Relaxed point defects in SiTa2Te4 (P21/c)

Each is one defect in a periodic cell, named by the atoms that it adds and removes. Nearby atoms may have rearranged, and its site needn't be the most stable one. Unless it was free, the lattice is the bulk crystal's, which may come from another functional.

One Ta vacancy (Si16Ta31Te64, charge -2, atomic moments summing to 0.7 μB), loosely relaxed in r2SCAN+rVV10:
111
Lattice="-3.9182 7.8646 -12.2307 -3.9182 -7.8646 -12.2307 -15.172 0 -0.165" pbc="T T T"
Te -21.726 0.885 -22.408
Te -14.124 0.878 -22.32
Ta -16.15 -1.265 -22.141
Ta -8.568 -1.262 -22.059
Ta -16.539 1.266 -20.879
Ta -8.96 1.273 -20.774
Te -18.564 -0.876 -20.701
Te -10.979 -0.897 -20.611
Te -14.937 -0.874 -19.607
Te -7.357 -0.901 -19.518
Te -15.043 3.062 -19.289
Te -7.475 3.022 -19.176
Ta -17.063 -2.663 -19.117
Ta -9.479 -2.706 -19.043
Si -17.264 0.003 -18.476
Si -9.675 -0.024 -18.396
Ta -9.876 2.643 -17.762
Ta -17.456 2.676 -17.842
Te -19.476 -3.066 -17.677
Te -11.892 -3.084 -17.592
Te -19.581 0.893 -17.359
Te -11.997 0.845 -17.247
Te -15.856 -3.064 -16.576
Te -15.859 4.819 -16.562
Te -8.267 -3.085 -16.499
Te -8.28 4.805 -16.475
Te -15.96 0.889 -16.267
Te -8.385 0.848 -16.165
Ta -17.986 -1.263 -16.085
Ta -10.4 -1.286 -15.986
Si -18.183 -3.919 -15.43
Si -10.592 -3.946 -15.354
Si -18.185 3.935 -15.435
Si -10.59 3.927 -15.352
Ta -18.375 1.257 -14.806
Ta -10.786 1.25 -14.713
Te -12.813 -0.888 -14.535
Te -5.223 -0.867 -14.508
Te -12.92 -4.803 -14.216
Te -12.914 3.049 -14.219
Te -5.326 3.066 -14.159
Te -5.33 -4.788 -14.142
Te -16.755 -0.864 -13.576
Te -16.773 6.999 -13.525
Te -9.184 -0.892 -13.446
Te -9.189 6.984 -13.432
Te -16.875 -4.782 -13.21
Te -16.875 3.064 -13.23
Te -9.288 -4.801 -13.121
Ta -18.895 -2.621 -13.058
Te -9.287 3.048 -13.125
Ta -18.903 5.215 -13.031
Ta -11.32 -2.67 -12.938
Ta -11.316 5.191 -12.943
Si -11.506 -0.006 -12.313
Si -11.51 7.862 -12.31
Si -3.924 -7.847 -12.233
Si -3.947 -0.049 -12.175
Ta -11.705 -5.199 -11.678
Ta -11.702 2.659 -11.682
Ta -4.112 -5.179 -11.621
Ta -4.118 2.672 -11.607
Te -13.739 -3.055 -11.493
Te -13.731 4.805 -11.501
Te -6.141 4.827 -11.424
Te -6.071 -3.061 -11.344
Te -13.836 -6.988 -11.183
Te -13.832 0.87 -11.189
Te -6.246 0.906 -11.171
Te -6.235 -6.976 -11.097
Te -17.787 -3.069 -10.464
Te -17.693 4.825 -10.491
Te -10.102 -3.062 -10.397
Te -10.099 4.799 -10.403
Te -17.763 0.901 -10.238
Te -10.197 0.868 -10.098
Ta -12.234 -1.267 -9.906
Si -12.43 -3.931 -9.278
Si -12.425 3.929 -9.282
Si -4.842 -3.797 -9.186
Si -4.834 3.886 -9.225
Ta -4.998 1.126 -8.67
Ta -12.615 1.263 -8.654
Te -14.652 -0.871 -8.464
Te -7.104 -0.82 -8.297
Te -14.754 -4.8 -8.153
Te -14.749 3.057 -8.163
Te -7.115 2.981 -8.077
Te -7.168 -4.838 -8.043
Te -11.02 -0.87 -7.369
Te -3.456 -0.829 -7.202
Te -11.116 3.056 -7.064
Te -3.576 2.983 -7.005
Ta -13.151 -2.658 -6.875
Ta -5.574 -2.673 -6.786
Si -13.347 0.006 -6.245
Si -5.755 -0.038 -6.157
Ta -13.532 2.671 -5.619
Ta -5.956 2.624 -5.519
Te -15.566 -3.04 -5.432
Te -7.979 -3.059 -5.331
Te -15.664 0.889 -5.113
Te -8.099 0.881 -4.994
Te -12.041 0.88 -4.024
Te -4.462 0.879 -3.899
Ta -14.07 -1.257 -3.836
Ta -6.486 -1.259 -3.743
Ta -14.448 1.282 -2.579
Ta -6.871 1.27 -2.476
Te -8.898 -0.879 -2.292
Te -1.308 -0.862 -2.224
